Relaxed crystal structures

Li4Ni3Sn3Nb2O16 (Cm), relaxed in r2SCAN+U:
{"group": "Cm", "cell": {"a": 10.472, "b": 6.071, "c": 9.722, "beta": 90.77}, "sites": [["Li", "2a", 0, 0, 0], ["Li", "2a", 0.0093, 0, 0.4863], ["Li", "2a", 0.3183, 0, 0.4027], ["Li", "2a", 0.6631, 0, 0.9095], ["Ni", "2a", 0.1662, 0, 0.7165], ["Ni", "4b", 0.0769, 0.2552, 0.2136], ["Sn", "2a", 0.8226, 0, 0.218], ["Sn", "4b", 0.4106, 0.2475, 0.7163], ["Nb", "2a", 0.3182, 0, 0.0008], ["Nb", "2a", 0.643, 0, 0.48], ["O", "2a", 0.1649, 0, 0.0918], ["O", "2a", 0.3291, 0, 0.6041], ["O", "2a", 0.482, 0, 0.843], ["O", "2a", 0.5069, 0, 0.3548], ["O", "2a", 0.6597, 0, 0.1102], ["O", "2a", 0.8335, 0, 0.5967], ["O", "2a", 0.9947, 0, 0.3039], ["O", "2a", 0.999, 0, 0.815], ["O", "4b", 0.0782, 0.2541, 0.5948], ["O", "4b", 0.2338, 0.2816, 0.3539], ["O", "4b", 0.259, 0.2206, 0.8487], ["O", "4b", 0.4067, 0.247, 0.0906]]}

Li4Pb3Ni3Nb2O16 (Cm), relaxed in r2SCAN+U:
{"group": "Cm", "cell": {"a": 10.668, "b": 6.223, "c": 9.818, "beta": 92.09}, "sites": [["Li", "2a", 0, 0, 0], ["Li", "2a", 0.0167, 0, 0.4821], ["Li", "2a", 0.307, 0, 0.3955], ["Li", "2a", 0.6571, 0, 0.9071], ["Ni", "2a", 0.1612, 0, 0.7148], ["Ni", "4b", 0.0728, 0.2567, 0.2095], ["Pb", "2a", 0.8188, 0, 0.2163], ["Pb", "4b", 0.4041, 0.2478, 0.7121], ["Nb", "2a", 0.3144, 0, 0], ["Nb", "2a", 0.6343, 0, 0.4755], ["O", "2a", 0.1659, 0, 0.0932], ["O", "2a", 0.313, 0, 0.5957], ["O", "2a", 0.4775, 0, 0.8479], ["O", "2a", 0.4994, 0, 0.3492], ["O", "2a", 0.6493, 0, 0.1067], ["O", "2a", 0.8272, 0, 0.5814], ["O", "2a", 0.9985, 0, 0.2986], ["O", "2a", 1.0023, 0, 0.8149], ["O", "4b", 0.0787, 0.2564, 0.5889], ["O", "4b", 0.2209, 0.2796, 0.3536], ["O", "4b", 0.2497, 0.215, 0.8498], ["O", "4b", 0.4084, 0.2387, 0.0831]]}

Li4Pb3Ni3Nb2O16 (C2/m), relaxed in r2SCAN+U:
{"group": "C2/m", "cell": {"a": 10.637, "b": 6.189, "c": 10.344, "beta": 107.59}, "sites": [["Li", "4i", 0.2524, 0, 0.2878], ["Li", "4i", 0.5646, 0, 0.1983], ["Ni", "2a", 0, 0, 0], ["Ni", "4f", 0.25, 0.25, 0.5], ["Pb", "4e", 0.25, 0.25, 0], ["Pb", "2d", 0, 0.5, 0.5], ["Nb", "4i", 0.9387, 0, 0.284], ["O", "4i", 0.1177, 0, 0.38], ["O", "4i", 0.6416, 0, 0.4025], ["O", "8j", 0.8689, 0.2411, 0.3694], ["O", "4i", 0.7199, 0, 0.1337], ["O", "4i", 0.1894, 0, 0.108], ["O", "8j", 0.9521, 0.2165, 0.1389]]}

Li4Ni3Pd3Nb2O16 (P1), relaxed in r2SCAN+U:
{"group": "P1", "cell": {"a": 6.001, "b": 6.026, "c": 8.481, "alpha": 89.83, "beta": 89.85, "gamma": 89.64}, "sites": [["Li", "1a", 0.25, 0.25, 0.375], ["Li", "1a", 0.7407, 0.2363, 0.6026], ["Li", "1a", 0.7564, 0.7514, 0.8651], ["Li", "1a", 0.2602, 0.7401, 0.1088], ["Ni", "1a", -0.0082, 0.2478, -0.0154], ["Ni", "1a", 0.7514, -0.0001, 0.2425], ["Ni", "1a", -0.0029, 0.7547, 0.4899], ["Nb", "1a", 0.4889, 0.2295, 0.0071], ["Nb", "1a", 0.7882, 0.5154, 0.2369], ["Pd", "1a", 0.4978, 0.7476, 0.485], ["Pd", "1a", 0.2487, -0.0027, 0.7365], ["Pd", "1a", 0.2476, 0.4975, 0.7361], ["O", "1a", 0.7334, 0.0272, -0.0107], ["O", "1a", 0.7261, 0.4823, 0.0051], ["O", "1a", 0.2504, 0.0135, 0.9773], ["O", "1a", 0.2534, 0.4711, 0.9735], ["O", "1a", 0.9921, 0.7452, 0.2364], ["O", "1a", 0.5239, 0.7404, 0.2498], ["O", "1a", 0.9717, 0.2574, 0.2326], ["O", "1a", 0.5059, 0.2586, 0.2268], ["O", "1a", 0.2554, 0.9766, 0.5036], ["O", "1a", 0.2476, 0.5228, 0.5021], ["O", "1a", 0.7424, 0.9677, 0.4761], ["O", "1a", 0.7395, 0.5132, 0.4684], ["O", "1a", 0.0288, 0.2483, 0.7448], ["O", "1a", 0.4739, 0.2481, 0.7503], ["O", "1a", 0.0289, 0.7494, 0.7302], ["O", "1a", 0.4731, 0.746, 0.7242]]}

Li4Ni3Mn3Nb2O16 (P1), relaxed in r2SCAN+U:
{"group": "P1", "cell": {"a": 5.946, "b": 5.859, "c": 8.353, "alpha": 89.59, "beta": 89.05, "gamma": 89.51}, "sites": [["Li", "1a", 0.25, 0.25, 0.375], ["Li", "1a", 0.7473, 0.2356, 0.6057], ["Li", "1a", 0.7584, 0.7501, 0.8538], ["Li", "1a", 0.2613, 0.74, 0.1065], ["Ni", "1a", 0.998, 0.2475, 0.9763], ["Ni", "1a", 0.7479, -0.0013, 0.2432], ["Ni", "1a", 1.0029, 0.7526, 0.4915], ["Nb", "1a", 0.4919, 0.2295, -0.0015], ["Nb", "1a", 0.7829, 0.5128, 0.2376], ["Mn", "1a", 0.5024, 0.7502, 0.4867], ["Mn", "1a", 0.2531, 0.9956, 0.7286], ["Mn", "1a", 0.2539, 0.4973, 0.7297], ["O", "1a", 0.7397, 0.0233, 0.9836], ["O", "1a", 0.7304, 0.486, 0], ["O", "1a", 0.2572, 0.0072, 0.962], ["O", "1a", 0.2579, 0.4775, 0.9592], ["O", "1a", 0.992, 0.7467, 0.2378], ["O", "1a", 0.515, 0.7402, 0.2594], ["O", "1a", 0.9761, 0.254, 0.2304], ["O", "1a", 0.5033, 0.2573, 0.2238], ["O", "1a", 0.2685, 0.9751, 0.5065], ["O", "1a", 0.2653, 0.5239, 0.5067], ["O", "1a", 0.7328, 0.9609, 0.4822], ["O", "1a", 0.7334, 0.5156, 0.4726], ["O", "1a", 0.0457, 0.247, 0.7326], ["O", "1a", 0.4689, 0.2455, 0.7418], ["O", "1a", 0.0467, 0.749, 0.7326], ["O", "1a", 0.4717, 0.745, 0.7193]]}

Li4Pb3Ni3Nb2O16 (P1), relaxed in r2SCAN+U:
{"group": "P1", "cell": {"a": 6.129, "b": 6.315, "c": 8.763, "alpha": 89.5, "beta": 91.12, "gamma": 90.23}, "sites": [["Li", "1a", 0.25, 0.25, 0.375], ["Li", "1a", 0.7514, 0.2383, 0.6129], ["Li", "1a", 0.7501, 0.7556, 0.8815], ["Li", "1a", 0.2808, 0.7363, 0.1194], ["Ni", "1a", 1.001, 0.2455, 1.0035], ["Ni", "1a", 0.7758, -0.006, 0.2469], ["Ni", "1a", 1.0052, 0.7512, 0.4927], ["Nb", "1a", 0.5051, 0.2278, 0.0294], ["Nb", "1a", 0.8104, 0.5111, 0.2443], ["Pb", "1a", 0.5077, 0.7563, 0.4831], ["Pb", "1a", 0.237, 1.0021, 0.7459], ["Pb", "1a", 0.2446, 0.4986, 0.7526], ["O", "1a", 0.7415, 0.033, 1.0092], ["O", "1a", 0.7363, 0.4694, 0.0214], ["O", "1a", 0.2642, 0.0245, 1.0004], ["O", "1a", 0.2654, 0.4588, 0.9983], ["O", "1a", 1.0073, 0.7359, 0.2439], ["O", "1a", 0.5558, 0.7325, 0.2392], ["O", "1a", 0.9799, 0.2579, 0.2389], ["O", "1a", 0.5255, 0.252, 0.2403], ["O", "1a", 0.2425, 0.9837, 0.4997], ["O", "1a", 0.2503, 0.5242, 0.5037], ["O", "1a", 0.7694, 0.972, 0.476], ["O", "1a", 0.7671, 0.5064, 0.4668], ["O", "1a", 0.0021, 0.2488, 0.7683], ["O", "1a", 0.4887, 0.2473, 0.7696], ["O", "1a", 0.0047, 0.7472, 0.7358], ["O", "1a", 0.488, 0.7535, 0.7438]]}

Li4Ni3Pd3Nb2O16 (C2/m), relaxed in r2SCAN+U:
{"group": "C2/m", "cell": {"a": 10.454, "b": 5.872, "c": 10.171, "beta": 109.55}, "sites": [["Li", "4i", 0.2674, 0, 0.285], ["Li", "4i", 0.5587, 0, 0.1926], ["Ni", "2a", 0, 0, 0], ["Ni", "4f", 0.25, 0.25, 0.5], ["Pd", "4e", 0.25, 0.25, 0], ["Pd", "2d", 0, 0.5, 0.5], ["Nb", "4i", 0.9394, 0, 0.2807], ["O", "4i", 0.1241, 0, 0.3672], ["O", "4i", 0.6333, 0, 0.3973], ["O", "8j", 0.8814, 0.2517, 0.3803], ["O", "4i", 0.7256, 0, 0.1261], ["O", "4i", 0.1972, 0, 0.1002], ["O", "8j", 0.9431, 0.2284, 0.1309]]}

Li4Ni3Pd3Nb2O16 (Cm), relaxed in r2SCAN+U:
{"group": "Cm", "cell": {"a": 10.366, "b": 5.952, "c": 9.573, "beta": 89.69}, "sites": [["Li", "2a", 0, 0, 0], ["Li", "2a", 0.004, 0, 0.4906], ["Li", "2a", 0.338, 0, 0.3983], ["Li", "2a", 0.6805, 0, 0.9042], ["Ni", "2a", 0.1742, 0, 0.7153], ["Ni", "4b", 0.087, 0.2536, 0.2127], ["Pd", "2a", 0.8331, 0, 0.2149], ["Pd", "4b", 0.4207, 0.2476, 0.7138], ["Nb", "2a", 0.3314, 0, -0.0009], ["Nb", "2a", 0.654, 0, 0.4826], ["O", "2a", 0.171, 0, 0.0804], ["O", "2a", 0.3398, 0, 0.6073], ["O", "2a", 0.4881, 0, 0.8367], ["O", "2a", 0.5195, 0, 0.3545], ["O", "2a", 0.6682, 0, 0.1086], ["O", "2a", 0.8442, 0, 0.5977], ["O", "2a", 1.0048, 0, 0.3064], ["O", "2a", 1.0045, 0, 0.8134], ["O", "4b", 0.0882, 0.2496, 0.5922], ["O", "4b", 0.2506, 0.2837, 0.3461], ["O", "4b", 0.2711, 0.226, 0.8416], ["O", "4b", 0.415, 0.2501, 0.0915]]}

Li4Ni3Pd3Nb2O16 (P1), relaxed in r2SCAN+U:
{"group": "P1", "cell": {"a": 5.154, "b": 9.515, "c": 6.01, "alpha": 89.77, "beta": 90.13, "gamma": 91.24}, "sites": [["Li", "1a", 0.93, 0.45, 0.125], ["Li", "1a", 0.935, 0.4387, 0.6051], ["Li", "1a", 0.5395, 0.8273, 0.1109], ["Li", "1a", 0.5239, 0.8181, 0.6237], ["Ni", "1a", 0.9156, 0.0349, 0.1089], ["Nb", "1a", 0.9042, 0.0501, 0.597], ["Pd", "1a", 0.0291, 0.7614, 0.3651], ["Pd", "1a", 0.0289, 0.7621, 0.8653], ["Ni", "1a", 0.4198, 0.2639, 0.3678], ["Nb", "1a", 0.4108, 0.2587, 0.8931], ["Ni", "1a", 0.5044, 0.5431, 0.1176], ["Pd", "1a", 0.5101, 0.5397, 0.6138], ["O", "1a", 0.6136, 0.1656, 0.0979], ["O", "1a", 0.606, 0.1603, 0.6233], ["O", "1a", 0.3629, 0.6555, 0.3664], ["O", "1a", 0.3668, 0.6555, 0.8651], ["O", "1a", 0.0985, 0.1331, 0.3749], ["O", "1a", 0.1079, 0.1318, 0.845], ["O", "1a", 0.8627, 0.6547, 0.1152], ["O", "1a", 0.8649, 0.651, 0.6152], ["O", "1a", 0.1786, 0.8758, 0.1148], ["O", "1a", 0.1748, 0.879, 0.6148], ["O", "1a", 0.7468, -0.092, 0.3749], ["O", "1a", 0.7525, -0.0915, 0.856], ["O", "1a", 0.6749, 0.4295, 0.37], ["O", "1a", 0.6772, 0.4222, 0.8539], ["O", "1a", 0.2481, 0.3728, 0.1046], ["O", "1a", 0.263, 0.3788, 0.6215]]}
